Relaxed structures from a DFT study of the reaction Si2H6(g) → SiH3* + SiH3* (dissociative adsorption; SiH3 goes to the P atom and SiH3 to the In atom) at the two atoms of one dimer (bare In and bare P) on clean InP(001)-2×4 with mixed dimers

They can include metastable forms and reference structures, such as a clean host or a free molecule. Learned potentials proposed many of the starting structures, and made any amorphous part.

A slab (H30In50P50Si2), relaxed in r2SCAN+rVV10 with the first 56 atoms held:
132
Lattice="16.6476 0 0 0 16.6476 0 0 0 27.5" pbc="T T F"
H 0.994 0 6
H 3.168 0 6
H 7.33 0 6
H 9.317 0 6
H 11.492 0 6
H 15.654 0 6
H 3.168 4.162 6
H 5.155 4.162 6
H 7.33 4.162 6
H 11.492 4.162 6
H 13.479 4.162 6
H 15.654 4.162 6
H 0.994 8.324 6
H 3.168 8.324 6
H 7.33 8.324 6
H 9.317 8.324 6
H 11.492 8.324 6
H 15.654 8.324 6
H 3.168 12.486 6
H 5.155 12.486 6
H 7.33 12.486 6
H 11.492 12.486 6
H 13.479 12.486 6
H 15.654 12.486 6
P 2.081 0 6.929
P 6.243 0 6.929
P 10.405 0 6.929
P 14.567 0 6.929
P 2.081 4.162 6.929
P 6.243 4.162 6.929
P 10.405 4.162 6.929
P 14.567 4.162 6.929
P 2.081 8.324 6.929
P 6.243 8.324 6.929
P 10.405 8.324 6.929
P 14.567 8.324 6.929
P 2.081 12.486 6.929
P 6.243 12.486 6.929
P 10.405 12.486 6.929
P 14.567 12.486 6.929
In 2.081 2.081 8.4
In 6.243 2.081 8.4
In 10.405 2.081 8.4
In 14.567 2.081 8.4
In 2.081 6.243 8.4
In 6.243 6.243 8.4
In 10.405 6.243 8.4
In 14.567 6.243 8.4
In 2.081 10.405 8.4
In 6.243 10.405 8.4
In 10.405 10.405 8.4
In 14.567 10.405 8.4
In 2.081 14.567 8.4
In 6.243 14.567 8.4
In 10.405 14.567 8.4
In 14.567 14.567 8.4
P 4.173 2.069 9.847
P 12.514 2.067 9.847
P 8.342 6.2 9.833
P 4.172 10.394 9.846
P 12.515 10.39 9.846
P 8.342 14.523 9.833
P 0.023 2.114 9.926
P 8.343 2.147 9.868
P 0.023 6.206 9.945
P 4.172 6.249 9.86
P 12.516 6.256 9.86
P 0.023 10.436 9.926
P 8.343 10.471 9.869
P 0.024 14.53 9.944
P 4.173 14.571 9.861
P 12.515 14.579 9.861
In 8.377 8.316 11.241
In 8.376 16.641 11.239
In 4.222 0.007 11.303
In 12.641 0.011 11.309
In 4.21 4.147 11.327
In 12.507 4.15 11.318
In 4.218 8.333 11.301
In 12.644 8.335 11.309
In 4.213 12.468 11.33
In 12.507 12.471 11.319
In 0.05 0.008 11.418
In 8.409 4.202 11.395
In 0.048 8.331 11.421
In 8.41 12.526 11.397
In 0.089 4.149 11.501
In 0.093 12.471 11.498
P 6.311 8.253 12.706
P 10.493 8.258 12.655
P 6.316 16.576 12.712
P 10.489 16.582 12.658
P 6.313 4.209 12.834
P 6.315 12.53 12.839
P 2.18 0.057 12.93
P 14.557 4.103 12.944
P 10.456 4.21 12.875
P 2.179 8.381 12.931
P 14.562 12.423 12.939
P 10.457 12.534 12.878
P 14.627 0.055 12.99
P 2.206 4.102 13.004
P 14.627 8.374 12.994
P 2.208 12.423 13.004
In 13.554 6.247 13.944
In 3.216 6.267 13.938
In 3.216 14.589 13.935
In 13.567 14.569 13.932
In 3.444 2.048 14.129
In 13.341 2.067 14.127
In 3.448 10.369 14.133
In 13.339 10.39 14.124
In 6.475 2.024 14.168
In 10.311 1.999 14.162
In 6.481 10.34 14.168
In 10.308 10.319 14.159
In 6.034 6.274 14.436
In 10.731 6.305 14.426
In 6.032 14.592 14.449
In 10.751 14.627 14.434
In 8.375 7.412 15.52
In 8.386 15.769 15.473
P 8.394 1.661 15.826
P 8.398 9.968 15.828
H 11.432 8.882 16.989
H 8.354 6.99 17.848
H 12.053 6.735 17.923
Si 11.378 8.028 18.201
Si 9.19 7.632 18.922
H 12.107 8.712 19.303
H 8.496 8.87 19.345
H 9.204 6.659 20.046

A slab (H30In50P50Si2), relaxed in r2SCAN+rVV10 with the first 56 atoms held:
132
Lattice="16.6476 0 0 0 16.6476 0 0 0 27.5" pbc="T T F"
H 0.994 0 6
H 3.168 0 6
H 7.33 0 6
H 9.317 0 6
H 11.492 0 6
H 15.654 0 6
H 3.168 4.162 6
H 5.155 4.162 6
H 7.33 4.162 6
H 11.492 4.162 6
H 13.479 4.162 6
H 15.654 4.162 6
H 0.994 8.324 6
H 3.168 8.324 6
H 7.33 8.324 6
H 9.317 8.324 6
H 11.492 8.324 6
H 15.654 8.324 6
H 3.168 12.486 6
H 5.155 12.486 6
H 7.33 12.486 6
H 11.492 12.486 6
H 13.479 12.486 6
H 15.654 12.486 6
P 2.081 0 6.929
P 6.243 0 6.929
P 10.405 0 6.929
P 14.567 0 6.929
P 2.081 4.162 6.929
P 6.243 4.162 6.929
P 10.405 4.162 6.929
P 14.567 4.162 6.929
P 2.081 8.324 6.929
P 6.243 8.324 6.929
P 10.405 8.324 6.929
P 14.567 8.324 6.929
P 2.081 12.486 6.929
P 6.243 12.486 6.929
P 10.405 12.486 6.929
P 14.567 12.486 6.929
In 2.081 2.081 8.4
In 6.243 2.081 8.4
In 10.405 2.081 8.4
In 14.567 2.081 8.4
In 2.081 6.243 8.4
In 6.243 6.243 8.4
In 10.405 6.243 8.4
In 14.567 6.243 8.4
In 2.081 10.405 8.4
In 6.243 10.405 8.4
In 10.405 10.405 8.4
In 14.567 10.405 8.4
In 2.081 14.567 8.4
In 6.243 14.567 8.4
In 10.405 14.567 8.4
In 14.567 14.567 8.4
P 4.173 2.07 9.847
P 12.514 2.066 9.847
P 8.342 6.198 9.833
P 4.172 10.394 9.845
P 12.514 10.39 9.846
P 8.342 14.522 9.833
P 0.023 2.115 9.926
P 8.344 2.146 9.869
P 0.023 6.206 9.945
P 4.172 6.248 9.859
P 12.515 6.255 9.86
P 0.023 10.436 9.926
P 8.344 10.469 9.87
P 0.023 14.53 9.945
P 4.173 14.572 9.86
P 12.515 14.579 9.861
In 8.375 8.313 11.243
In 8.376 16.639 11.241
In 4.224 0.007 11.303
In 12.64 0.01 11.309
In 4.213 4.147 11.329
In 12.507 4.149 11.319
In 4.215 8.331 11.299
In 12.641 8.334 11.308
In 4.213 12.47 11.327
In 12.505 12.472 11.319
In 0.049 0.009 11.417
In 8.411 4.201 11.397
In 0.051 8.331 11.419
In 8.411 12.524 11.397
In 0.094 4.148 11.502
In 0.091 12.471 11.499
P 6.307 8.25 12.704
P 10.492 8.257 12.657
P 6.316 16.576 12.714
P 10.489 16.581 12.66
P 6.314 4.211 12.835
P 6.314 12.534 12.835
P 2.18 0.056 12.93
P 14.561 4.097 12.941
P 10.46 4.213 12.879
P 2.18 8.375 12.933
P 14.561 12.421 12.941
P 10.458 12.536 12.88
P 14.627 0.052 12.99
P 2.21 4.104 13.006
P 14.628 8.373 12.988
P 2.206 12.424 13.002
In 13.568 6.241 13.939
In 3.228 6.265 13.945
In 3.215 14.588 13.935
In 13.569 14.567 13.936
In 3.444 2.046 14.128
In 13.342 2.063 14.129
In 3.444 10.367 14.125
In 13.346 10.384 14.126
In 6.475 2.025 14.169
In 10.31 2.001 14.162
In 6.469 10.342 14.158
In 10.317 10.32 14.158
In 6.049 6.276 14.442
In 10.752 6.309 14.434
In 6.028 14.593 14.449
In 10.753 14.628 14.439
In 8.398 7.405 15.527
In 8.385 15.767 15.474
P 8.394 1.66 15.827
P 8.391 9.969 15.808
H 5.515 8.844 17.148
H 8.334 7.116 17.843
Si 6.053 9.254 18.471
H 6.239 10.723 18.505
Si 8.058 8.127 18.928
H 9.239 9.015 19.018
H 5.051 8.88 19.506
H 7.958 7.321 20.175
